Relaxed structures: Fddd Ag2SO4(001) on I4/mmm Ba2ZrO4(001)

3 cells of Ag2SO4(001) on 5 of Ba2ZrO4(001), with [110] along [1-10]; the film is strained by +1.4% and −2.0% in the plane and +0.5% along its normal. The learned potential PET-MAD placed the film on the substrate, for up to three pairs of terminations. DFT then relaxed up to 6 Å on each side of the interface, with the rest of the substrate held and the rest of the film rigid, and the same atoms of each slab alone.

The interface (36 Ag, 30 Ba, 132 O, 18 S and 15 Zr atoms), relaxed in r2SCAN+rVV10:
231
Lattice="4.1816 4.1816 0 -12.5449 8.3632 0 0 0 51.2" pbc="T T F"
O -4.193 4.186 6.713
O -0.012 4.186 6.713
O 4.17 4.186 6.713
O -8.375 8.367 6.713
O -4.193 8.367 6.713
Ba -2.087 2.093 6.831
Ba 2.094 2.093 6.831
Ba -6.269 6.275 6.831
Ba -2.087 6.275 6.831
Ba -6.269 10.457 6.831
Zr -0.003 0.002 8.777
O -0.007 2.093 8.783
Zr -4.185 4.184 8.777
O -2.096 4.179 8.781
Zr -0.003 4.184 8.777
O 2.086 4.179 8.781
O -8.37 6.275 8.783
O -4.188 6.275 8.783
O -0.007 6.275 8.783
O -10.459 8.36 8.781
Zr -8.366 8.366 8.777
O -6.277 8.36 8.781
Zr -4.185 8.366 8.777
O -2.096 8.36 8.781
O -8.37 10.457 8.783
Ba -2.094 2.091 10.786
Ba 2.088 2.091 10.786
Ba -6.276 6.273 10.786
Ba -2.094 6.273 10.786
Ba -6.276 10.454 10.786
O -0.005 0.008 10.928
O -4.187 4.19 10.928
O -0.006 4.19 10.928
O -8.369 8.371 10.928
O -4.187 8.371 10.928
O -2.091 2.091 13.391
O 2.091 2.091 13.391
O -6.272 6.272 13.391
O -2.091 6.272 13.391
O -6.272 10.454 13.391
Ba 0 0 13.527
Ba -4.182 4.182 13.527
Ba 0 4.182 13.527
Ba -8.363 8.363 13.527
Ba -4.182 8.363 13.527
Zr -2.091 2.091 15.509
O 0 2.091 15.509
Zr 2.091 2.091 15.509
O -6.272 4.182 15.509
O -2.091 4.182 15.509
O 2.091 4.182 15.509
O -8.363 6.272 15.509
Zr -6.272 6.272 15.509
O -4.182 6.272 15.509
Zr -2.091 6.272 15.509
O 0 6.272 15.509
O -10.454 8.363 15.509
O -6.272 8.363 15.509
O -8.363 10.454 15.509
Zr -6.272 10.454 15.509
Ba 0 0 17.492
Ba -4.182 4.182 17.492
Ba 0 4.182 17.492
Ba -8.363 8.363 17.492
Ba -4.182 8.363 17.492
O -2.091 2.091 17.628
O 2.091 2.091 17.628
O -6.272 6.272 17.628
O -2.091 6.272 17.628
O -6.272 10.454 17.628
O -0.08 0.106 20.082
O -4.137 4.159 20.123
O -8.304 8.245 20.051
O -4.155 8.4 20.122
Ba 2.078 2.086 20.235
O 0.009 4.164 20.178
Ba -6.262 6.282 20.236
Ba -6.249 10.449 20.229
Ba -2.085 2.085 20.263
Ba -2.075 6.276 20.265
O -8.37 10.437 22.02
O -10.456 8.353 22.134
O -6.252 4.176 22.242
O -4.167 6.299 22.184
Zr -8.354 8.357 22.197
Zr -4.159 8.388 22.213
Zr -8.363 12.521 22.228
Zr -4.164 4.2 22.269
O -2.065 4.167 22.277
Zr 0.012 4.165 22.253
O 2.079 4.203 22.291
O -8.322 6.267 22.268
O 0.008 6.27 22.329
O -6.243 8.379 22.267
O 0.006 2.085 22.372
Ba -6.203 6.333 24.209
Ba -2.093 6.292 24.242
O -8.44 8.472 24.215
Ba -10.343 10.349 24.223
O -8.323 12.207 24.233
Ba -2.131 2.084 24.264
O -4.131 4.387 24.314
Ba -6.356 10.481 24.269
O 0 4.219 24.446
O -4.121 8.329 24.364
Ag -4.04 8.976 26.427
Ag 0.222 3.955 26.515
O -1.142 1.253 26.713
O -0.052 6.524 26.724
O -11.22 9.37 26.74
O -5.984 7.374 26.837
O -2.439 6.99 26.869
O -7.483 9.27 27.057
O -8.311 6.975 27.306
S 0.07 1.176 27.541
Ag -4.355 5.774 27.586
S -7.172 7.901 27.581
Ag -2.388 3.502 27.668
S -1.194 6.741 27.657
Ag -9.594 10.681 27.745
Ag -6.378 11.035 27.981
O 0.213 2.455 28.322
O -5.075 3.733 28.51
O 4.152 4.187 28.464
O -1.407 5.524 28.483
O -6.886 7.978 29.02
O -3.75 8.561 29.777
O 1.364 5.013 29.858
O -4.408 6.239 29.946
O -9 10.05 29.937
O -2.259 3.179 29.995
O -9.915 7.797 29.989
Ag 0.592 2.989 30.709
Ag -7.19 6.351 30.729
S -4.072 7.465 30.721
Ag -6.34 9.808 30.7
S -2.524 1.942 30.781
Ag -5.056 4.141 30.845
Ag -1.511 5.269 30.829
S -9.476 8.948 30.821
Ag -8.457 12.23 30.841
O -1.323 1.628 31.615
O -2.897 7.176 31.606
O -5.227 7.846 31.587
O -10.641 9.426 31.618
O 0.5 6.376 31.693
O -8.363 8.526 31.699
O 0.624 3.471 33.086
O -1.547 4.567 33.088
O -4.952 4.865 33.086
O -7.122 5.961 33.088
O -6.345 10.44 33.086
O -8.516 11.537 33.088
Ag -3.567 3.09 33.932
S -0.461 4.018 33.943
Ag 2.646 4.944 33.933
S -6.037 5.412 33.943
Ag -2.93 6.338 33.933
Ag -8.505 7.732 33.933
Ag -4.961 8.666 33.932
Ag -10.536 10.06 33.932
S -7.43 10.988 33.943
O -1.028 2.948 34.8
O 0.107 5.087 34.802
O -5.469 6.48 34.802
O -11.044 7.874 34.802
O -2.422 8.524 34.8
O -7.998 9.918 34.8
O 1.754 2.252 36.246
O -3.821 3.646 36.246
O 2.895 4.388 36.244
O -2.68 5.782 36.244
O -8.256 7.176 36.244
O -5.215 9.222 36.246
Ag -0.776 2.39 37.113
S 2.325 3.321 37.102
S -3.25 4.714 37.102
Ag -0.146 5.643 37.115
S -8.826 6.108 37.102
Ag -5.722 7.037 37.115
Ag -2.17 7.966 37.113
Ag -11.297 8.431 37.115
Ag -7.745 9.36 37.113
O 1.241 3.872 37.959
O -2.167 4.163 37.958
O -4.334 5.266 37.959
O -7.742 5.556 37.958
O -9.91 6.66 37.959
O -9.136 11.132 37.958
O -0.85 1.78 39.427
O -0.073 6.258 39.425
O -2.244 7.355 39.427
O -5.648 7.652 39.425
O -7.819 8.749 39.427
O -11.224 9.046 39.425
S 0.236 1.231 40.285
Ag -2.216 3.536 40.33
Ag 1.29 4.504 40.327
Ag -4.286 5.898 40.327
S -1.157 6.806 40.285
Ag -9.861 7.292 40.327
S -6.733 8.2 40.285
Ag -3.61 9.111 40.33
Ag -9.185 10.505 40.33
O 0.801 2.305 41.14
O -4.775 3.699 41.14
O 3.854 4.339 41.141
O -1.721 5.733 41.141
O -7.297 7.127 41.141
O -6.169 9.274 41.14
O -2.026 3.033 42.706
O 1.105 4.994 42.704
O -4.471 6.388 42.704
O -10.046 7.782 42.704
O -3.42 8.609 42.706
O -8.995 10.003 42.706
Ag 0.61 2.818 43.515
Ag -4.965 4.212 43.515
Ag -1.53 5.216 43.514
Ag -7.105 6.61 43.514
Ag -6.359 9.788 43.515
Ag -8.499 12.185 43.514
S -2.553 1.923 43.571
S -3.947 7.499 43.571
S -9.522 8.893 43.571
O -1.435 1.416 44.401
O 0.505 6.612 44.396
O -2.828 6.992 44.401
O -5.07 8.006 44.396
O -8.404 8.386 44.401
O -10.646 9.4 44.396

The strained slab of Fddd Ag2SO4(001) alone (36 Ag, 72 O and 18 S atoms), relaxed in r2SCAN+rVV10:
126
Lattice="4.1816 4.1816 0 -12.5449 8.3632 0 0 0 32" pbc="T T F"
O -11.172 9.405 7.129
O -1.039 1.496 7.239
O 0.019 6.437 7.172
O -2.368 7.055 7.276
O -7.677 7.224 7.628
O -5.341 7.889 7.592
O -7.081 9.58 7.672
S 0.197 1.244 8.022
Ag 1.276 4.443 8.041
Ag -7.436 4.986 8.003
S -1.144 6.719 8.047
Ag -9.998 7.384 8.033
Ag -2.271 3.494 8.068
Ag -4.374 5.807 8.098
S -6.68 8.224 8.14
Ag -9.287 10.436 8.081
O 0.011 0.019 8.858
O 0.47 2.43 8.898
O -4.977 3.705 8.929
O -1.423 5.516 8.894
O -6.667 8.183 9.617
O -2.15 3.062 10.442
O 1.326 4.926 10.423
O -9.799 7.753 10.394
O -3.538 8.6 10.377
O -9.06 10.058 10.436
O -4.266 6.29 10.457
Ag -7.045 6.467 11.235
Ag -6.274 9.879 11.245
S -2.495 1.894 11.29
Ag 0.643 2.819 11.277
Ag -4.93 4.18 11.298
Ag -1.455 5.177 11.275
S -3.902 7.472 11.28
S -9.43 8.892 11.283
Ag -8.39 12.168 11.262
O -1.324 1.533 12.14
O -2.726 7.129 12.136
O -5.046 7.86 12.143
O -8.288 8.508 12.147
O -10.607 9.248 12.129
O 0.53 6.419 12.166
O 0.69 3.456 13.594
O -1.481 4.553 13.596
O -4.886 4.85 13.594
O -7.056 5.947 13.596
O -6.279 10.426 13.594
O -8.45 11.522 13.596
Ag -3.501 3.076 14.441
Ag 2.712 4.93 14.441
Ag -2.864 6.324 14.441
Ag -8.439 7.717 14.441
Ag -4.895 8.652 14.441
Ag -10.47 10.045 14.441
S -0.395 4.004 14.452
S -5.971 5.398 14.452
S -7.364 10.973 14.452
O -0.962 2.934 15.308
O 0.173 5.072 15.31
O -5.403 6.466 15.31
O -10.978 7.86 15.31
O -2.356 8.509 15.308
O -7.932 9.903 15.308
O 1.82 2.238 16.754
O -3.755 3.632 16.754
O 2.961 4.374 16.753
O -2.614 5.767 16.753
O -8.19 7.161 16.753
O -5.149 9.207 16.754
Ag -0.71 2.376 17.622
S 2.391 3.306 17.611
S -3.184 4.7 17.611
Ag -0.08 5.628 17.623
S -8.76 6.094 17.611
Ag -5.656 7.022 17.623
Ag -2.104 7.951 17.622
Ag -11.231 8.416 17.623
Ag -7.679 9.345 17.622
O 1.307 3.858 18.467
O -2.101 4.148 18.467
O -4.268 5.252 18.467
O -7.676 5.542 18.467
O -9.844 6.646 18.467
O -9.07 11.118 18.467
O -0.784 1.765 19.936
O -0.007 6.244 19.934
O -2.178 7.341 19.936
O -5.582 7.638 19.934
O -7.753 8.735 19.936
O -11.158 9.032 19.934
S 0.302 1.216 20.793
Ag -2.15 3.521 20.838
Ag 1.356 4.49 20.835
Ag -4.22 5.884 20.835
S -1.091 6.792 20.793
Ag -9.795 7.278 20.835
S -6.667 8.186 20.793
Ag -3.544 9.097 20.838
Ag -9.119 10.49 20.838
O 0.867 2.29 21.648
O -4.709 3.684 21.648
O 3.92 4.325 21.649
O -1.655 5.718 21.649
O -7.231 7.112 21.649
O -6.103 9.26 21.648
O -1.96 3.019 23.214
O 1.171 4.98 23.212
O -4.405 6.374 23.212
O -9.98 7.768 23.212
O -3.354 8.595 23.214
O -8.929 9.988 23.214
Ag 0.676 2.804 24.023
Ag -4.899 4.198 24.023
Ag -1.464 5.201 24.023
Ag -7.039 6.595 24.023
Ag -6.293 9.773 24.023
Ag -8.433 12.171 24.023
S -2.487 1.909 24.079
S -3.881 7.484 24.079
S -9.456 8.878 24.079
O -1.369 1.402 24.909
O -3.61 2.416 24.904
O -2.762 6.978 24.909
O -5.004 7.991 24.904
O -8.338 8.371 24.909
O -10.58 9.385 24.904
